Relaxed crystal structures

Nb3AsTe3 (P63/m), relaxed in r2SCAN:
{"group": "P6_3/m", "cell": {"a": 10.495, "c": 3.581}, "sites": [["Nb", "6h", 0.5043, 0.1257, 0.25], ["As", "2c", "1/3", "2/3", 0.25], ["Te", "6h", 0.3305, 0.2788, 0.25]]}

BaMo3Te3 (P63/m), relaxed in r2SCAN:
{"group": "P6_3/m", "cell": {"a": 9.661, "c": 4.595}, "sites": [["Mo", "6h", 0.1392, 0.1711, 0.25], ["Ba", "2c", "1/3", "2/3", 0.25], ["Te", "6h", 0.3717, 0.0665, 0.25]]}

Ta3PTe3 (P63/m), relaxed in r2SCAN:
{"group": "P6_3/m", "cell": {"a": 10.332, "c": 3.51}, "sites": [["Ta", "6h", 0.5118, 0.1344, 0.25], ["P", "2c", "1/3", "2/3", 0.25], ["Te", "6h", 0.3236, 0.2786, 0.25]]}

TlFe3Te3 (P21/m), relaxed in r2SCAN:
{"group": "P2_1/m", "cell": {"a": 9.457, "b": 4.271, "c": 9.624, "beta": 118.54}, "sites": [["Tl", "2e", 0.1646, 0.25, 0.3244], ["Fe", "2e", 0.3888, 0.25, 0.0178], ["Fe", "2e", 0.4661, 0.25, 0.8102], ["Fe", "2e", 0.681, 0.25, 0.1652], ["Te", "2e", 0.1391, 0.25, 0.6867], ["Te", "2e", 0.5503, 0.25, 0.3643], ["Te", "2e", 0.7901, 0.25, 0.9542]]}

TlFe3Te3 (P21/m), relaxed in r2SCAN:
{"group": "P2_1/m", "cell": {"a": 9.434, "b": 4.095, "c": 9.638, "beta": 118.74}, "sites": [["Tl", "2e", 0.1675, 0.25, 0.3393], ["Fe", "2e", 0.3779, 0.25, 0.0148], ["Fe", "2e", 0.4817, 0.25, 0.8327], ["Fe", "2e", 0.6668, 0.25, 0.1483], ["Te", "2e", 0.1523, 0.25, 0.6877], ["Te", "2e", 0.5456, 0.25, 0.3519], ["Te", "2e", 0.7944, 0.25, 0.959]]}

Ta3AsTe3 (P63/m), relaxed in r2SCAN:
{"group": "P6_3/m", "cell": {"a": 10.447, "c": 3.538}, "sites": [["Ta", "6h", 0.505, 0.1227, 0.25], ["As", "2c", "1/3", "2/3", 0.25], ["Te", "6h", 0.3264, 0.2749, 0.25]]}

Nb3PTe3 (P63/m), relaxed in r2SCAN:
{"group": "P6_3/m", "cell": {"a": 10.42, "c": 3.535}, "sites": [["Nb", "6h", 0.5109, 0.1363, 0.25], ["P", "2c", "1/3", "2/3", 0.25], ["Te", "6h", 0.3286, 0.282, 0.25]]}

Ta3NTe3 (P63/m), relaxed in r2SCAN:
{"group": "P6_3/m", "cell": {"a": 10.089, "c": 3.312}, "sites": [["Ta", "6h", 0.5259, 0.1511, 0.25], ["N", "2c", "1/3", "2/3", 0.25], ["Te", "6h", 0.3147, 0.2803, 0.25]]}
